Relaxed surfaces of MoSiGe (I4mm)

Miller indices refer to the conventional cell with roughly a = 3.3 Å, c = 8.0 Å. A slab's termination, or an adsorbate's site, needn't be the most stable one. Unless it was free, the lattice is the bulk crystal's, which may come from another functional.

A (001) slab (4 Ge, 4 Mo and 4 Si atoms), relaxed in r2SCAN with the first 4 atoms held:
12
Lattice="3.2602 0 0 0 3.2602 0 0 0 29.2019" pbc="T T F"
Mo 0 0 12.557
Ge 1.63 1.63 13.903
Si 0 0 15.299
Mo 1.63 1.63 16.562
Si 0 0 7.403
Mo 1.63 1.63 8.573
Ge 0 0 9.922
Si 1.63 1.63 11.279
Ge 0 0 17.92
Si 1.63 1.63 19.32
Mo 0 0 20.532
Ge 1.63 1.63 21.915

A (110) slab (7 Ge, 7 Mo and 7 Si atoms), relaxed in r2SCAN:
21
Lattice="4.6107 0 0 -2.3053 4.0045 0 0 0 28.412" pbc="T T F"
Ge 2.305 1.288 7.19
Si 0 2.732 7.355
Mo 2.305 3.987 7.405
Ge 0 1.33 9.588
Si 2.305 2.718 9.558
Mo 0 4.002 9.621
Ge 2.305 1.347 11.904
Si 0 2.729 11.894
Mo 2.305 3.999 11.908
Ge 0 1.343 14.206
Si 2.305 2.732 14.206
Mo 0 4.001 14.206
Ge 2.305 1.347 16.508
Si 0 2.729 16.518
Mo 2.305 3.999 16.504
Ge 0 1.33 18.824
Mo 0 4.002 18.791
Si 2.305 2.718 18.854
Mo 2.305 3.987 21.007
Si 0 2.732 21.056
Ge 2.305 1.288 21.222

A (101) slab (5 Ge, 5 Mo and 5 Si atoms), relaxed in r2SCAN with the first 5 atoms held:
15
Lattice="3.2602 0 0 -1.6301 4.3236 0 0 0 28.6947" pbc="T T F"
Si 0 0.068 12.346
Ge 0 2.484 13.329
Mo 1.63 0.623 14.332
Si 1.63 3.162 15.365
Ge 0 1.254 16.349
Ge 1.63 0.539 7.368
Mo 1.63 3.045 8.391
Si 0 1.276 9.26
Ge 0 3.717 10.308
Mo 1.63 1.847 11.339
Mo 0 3.724 17.327
Si 1.63 1.926 18.397
Ge 0 0.034 19.398
Mo 0 2.535 20.286
Si 1.63 0.786 21.226

A (103) slab (8 Ge, 8 Mo and 8 Si atoms), relaxed in r2SCAN with the first 12 atoms held:
24
Lattice="3.2602 0 0 -1.6301 6.3207 0 0 0 29.0944" pbc="T T F"
Mo 1.63 1.267 11.421
Ge 0 3.381 11.429
Si 1.63 5.526 11.477
Ge 0 0.858 13.495
Si 1.63 3.004 13.542
Mo 0 5.065 13.487
Si 1.63 0.481 15.608
Mo 0 2.543 15.552
Ge 1.63 4.656 15.56
Mo 0 0.02 17.618
Ge 1.63 2.134 17.626
Si 0 4.28 17.673
Ge 1.63 2.029 7.266
Si 0 4.334 7.341
Mo 0 0.014 7.421
Mo 1.63 3.766 9.326
Si 0 1.721 9.355
Ge 0 5.91 9.382
Mo 1.63 3.84 19.717
Ge 0 5.943 19.686
Si 0 1.766 19.764
Mo 1.63 1.278 21.638
Si 1.63 5.657 21.683
Ge 0 3.383 21.889
